Relaxed structures: P4/mmm NbIr(101) on Fm-3m Cu(110)

5 cells of NbIr(101) on 8 of Cu(110), with [12-1] along [1-1-4]; the film is strained by +4.0% and +1.3% in the plane and −2.5% along its normal. The learned potential PET-MAD placed the film on the substrate, for up to three pairs of terminations. DFT then relaxed up to 6 Å on each side of the interface, with the rest of the substrate held and the rest of the film rigid, and the same atoms of each slab alone.

The interface (80 Cu, 30 Ir and 30 Nb atoms), relaxed in r2SCAN+rVV10:
140
Lattice="2.5239 7.1388 0 -10.0957 0 0 0 0 38.4" pbc="T T F"
Cu -8.83 1.783 7.045
Cu -6.306 1.783 7.045
Cu -3.782 1.783 7.045
Cu -1.258 1.783 7.045
Cu -6.306 5.352 7.045
Cu -3.782 5.352 7.045
Cu -1.258 5.352 7.045
Cu 1.266 5.352 7.045
Cu -7.568 3.568 8.18
Cu -5.044 3.568 8.18
Cu -2.52 3.568 8.18
Cu 0.004 3.568 8.18
Cu -7.568 7.137 8.18
Cu -5.044 7.137 8.18
Cu -2.52 7.137 8.18
Cu 0.004 7.137 8.18
Cu -8.829 1.785 9.477
Cu -6.305 1.785 9.477
Cu -3.781 1.785 9.477
Cu -1.257 1.785 9.477
Cu -6.305 5.354 9.477
Cu -3.781 5.354 9.477
Cu -1.257 5.354 9.477
Cu 1.267 5.354 9.477
Cu -10.094 0 10.712
Cu -7.57 0 10.712
Cu -5.047 0 10.712
Cu -2.523 0 10.712
Cu -7.57 3.569 10.712
Cu -5.046 3.569 10.712
Cu -2.523 3.569 10.712
Cu 0.001 3.569 10.712
Cu -8.834 1.785 11.95
Cu -6.31 1.785 11.95
Cu -3.786 1.785 11.95
Cu -1.262 1.785 11.95
Cu -6.31 5.354 11.95
Cu -3.786 5.354 11.95
Cu -1.262 5.354 11.95
Cu 1.262 5.354 11.95
Cu -5.047 0.003 13.224
Cu -7.57 3.571 13.227
Cu -5.048 3.569 13.23
Cu -2.525 3.568 13.225
Cu 0 3.57 13.216
Cu -5.047 7.134 13.219
Cu 0.002 7.138 13.227
Cu 2.522 7.136 13.22
Cu -8.829 1.787 14.474
Cu -6.305 1.779 14.497
Cu -3.785 1.786 14.497
Cu -1.265 1.789 14.491
Cu 1.265 5.348 14.499
Cu -6.311 5.351 14.492
Cu -3.788 5.357 14.497
Cu -1.262 5.351 14.482
Cu -7.577 0.005 15.719
Cu -0.004 0.007 15.718
Cu -7.557 3.56 15.746
Cu -5.049 3.572 15.745
Cu -2.534 3.586 15.738
Cu 0.006 3.568 15.711
Cu -2.511 7.12 15.731
Cu -0.002 7.125 15.735
Cu -8.83 1.811 16.98
Cu -6.26 1.752 17.049
Cu -1.301 1.791 17.019
Cu -1.223 5.309 17.02
Cu -3.781 1.797 17.056
Cu 1.292 5.346 17.067
Cu -6.33 5.354 17.053
Cu -3.817 5.376 17.05
Cu -7.612 0.058 18.156
Cu 0.011 0.084 18.16
Cu -7.56 3.505 18.239
Cu 0.02 3.514 18.174
Cu -5.06 3.595 18.215
Cu -2.53 3.609 18.215
Cu -2.451 7.048 18.174
Cu 0 7.126 18.21
Nb -6.305 5.631 20.029
Ir -8.793 1.474 20.115
Nb -3.868 1.567 20.052
Ir -1.264 5.581 20.078
Nb -1.276 2.651 20.276
Ir -6.305 2.796 20.304
Ir -3.789 4.344 20.293
Nb 1.174 4.422 20.304
Ir 1.297 7.071 20.312
Nb -6.323 0.006 20.373
Ir -5.331 1.255 22.445
Nb -7.916 2.634 22.44
Ir -2.859 2.683 22.416
Nb -5.371 4.129 22.433
Ir -0.341 4.102 22.429
Ir -7.836 5.505 22.426
Ir -5.401 6.969 22.406
Nb -0.343 6.985 22.368
Nb -0.303 1.221 22.47
Nb -2.768 5.523 22.468
Nb -6.997 1.215 24.691
Ir -1.947 1.216 24.691
Nb -4.473 2.643 24.691
Ir 0.577 2.643 24.691
Ir -6.995 4.071 24.691
Nb -1.949 4.071 24.691
Ir -4.471 5.499 24.691
Nb 0.575 5.498 24.691
Nb -6.997 6.926 24.691
Ir -1.947 6.927 24.691
Ir -8.626 1.129 26.927
Nb -3.58 1.128 26.927
Ir -6.102 2.556 26.927
Nb -1.056 2.556 26.927
Nb -8.628 3.984 26.927
Ir -3.578 3.984 26.927
Nb -6.104 5.411 26.927
Ir -1.054 5.412 26.927
Nb -3.58 6.839 26.927
Ir 1.47 6.84 26.927
Nb -0.11 1.041 29.127
Nb -7.682 2.469 29.127
Nb -5.158 3.897 29.127
Nb -2.634 5.324 29.127
Nb -0.11 6.752 29.127
Ir -5.211 1.072 29.265
Ir -2.687 2.5 29.265
Ir -0.163 3.928 29.265
Ir -7.735 5.356 29.265
Ir -5.211 6.784 29.265
Ir -1.284 0.174 31.327
Ir -8.856 1.601 31.327
Ir -6.332 3.029 31.327
Ir -3.808 4.457 31.327
Ir -1.284 5.885 31.327
Nb -6.366 0.166 31.447
Nb -3.842 1.594 31.447
Nb -1.318 3.021 31.447
Nb 1.206 4.449 31.447
Nb -6.366 5.877 31.447

The strained slab of P4/mmm NbIr(101) alone (30 Ir and 30 Nb atoms), relaxed in r2SCAN+rVV10:
60
Lattice="2.5239 7.1388 0 -10.0957 0 0 0 0 25.6" pbc="T T F"
Nb -1.558 3.652 7.149
Nb 0.82 4.968 7.111
Nb -6.835 6.342 7.145
Nb -6.744 0.718 7.154
Nb -4.096 2.221 7.168
Ir -1.804 6.54 7.244
Ir -1.763 0.763 7.311
Ir -4.296 5.075 7.273
Ir -9.267 2.079 7.383
Ir -6.731 3.521 7.362
Ir -5.35 1.226 9.322
Ir -5.356 6.935 9.327
Ir -2.807 2.63 9.359
Ir -0.265 4.03 9.381
Ir -7.858 5.47 9.361
Nb -2.812 5.484 9.448
Nb -0.389 6.842 9.449
Nb -0.405 1.17 9.496
Nb -7.896 2.676 9.52
Nb -5.298 4.136 9.486
Nb -6.961 1.142 11.684
Ir -1.911 1.143 11.684
Nb -4.437 2.57 11.684
Ir 0.613 2.57 11.684
Ir -6.959 3.998 11.684
Nb -1.913 3.998 11.684
Ir -4.435 5.426 11.684
Nb 0.611 5.425 11.684
Nb -6.961 6.853 11.684
Ir -1.911 6.854 11.684
Ir -8.59 1.056 13.921
Nb -3.544 1.055 13.92
Ir -6.066 2.483 13.921
Nb -1.02 2.483 13.92
Nb -8.592 3.911 13.92
Ir -3.542 3.911 13.921
Nb -6.068 5.338 13.92
Ir -1.018 5.339 13.921
Nb -3.544 6.766 13.92
Ir 1.506 6.767 13.921
Nb -0.074 0.968 16.121
Nb -7.646 2.396 16.121
Nb -5.122 3.824 16.121
Nb -2.598 5.252 16.121
Nb -0.074 6.679 16.121
Ir -5.175 1 16.258
Ir -2.651 2.427 16.258
Ir -0.127 3.855 16.258
Ir -7.699 5.283 16.258
Ir -5.175 6.711 16.258
Ir -1.248 0.101 18.321
Ir -8.82 1.528 18.321
Ir -6.296 2.956 18.321
Ir -3.772 4.384 18.321
Ir -1.248 5.812 18.321
Nb -6.33 0.093 18.441
Nb -3.806 1.521 18.441
Nb -1.282 2.948 18.441
Nb 1.242 4.376 18.441
Nb -6.33 5.804 18.441
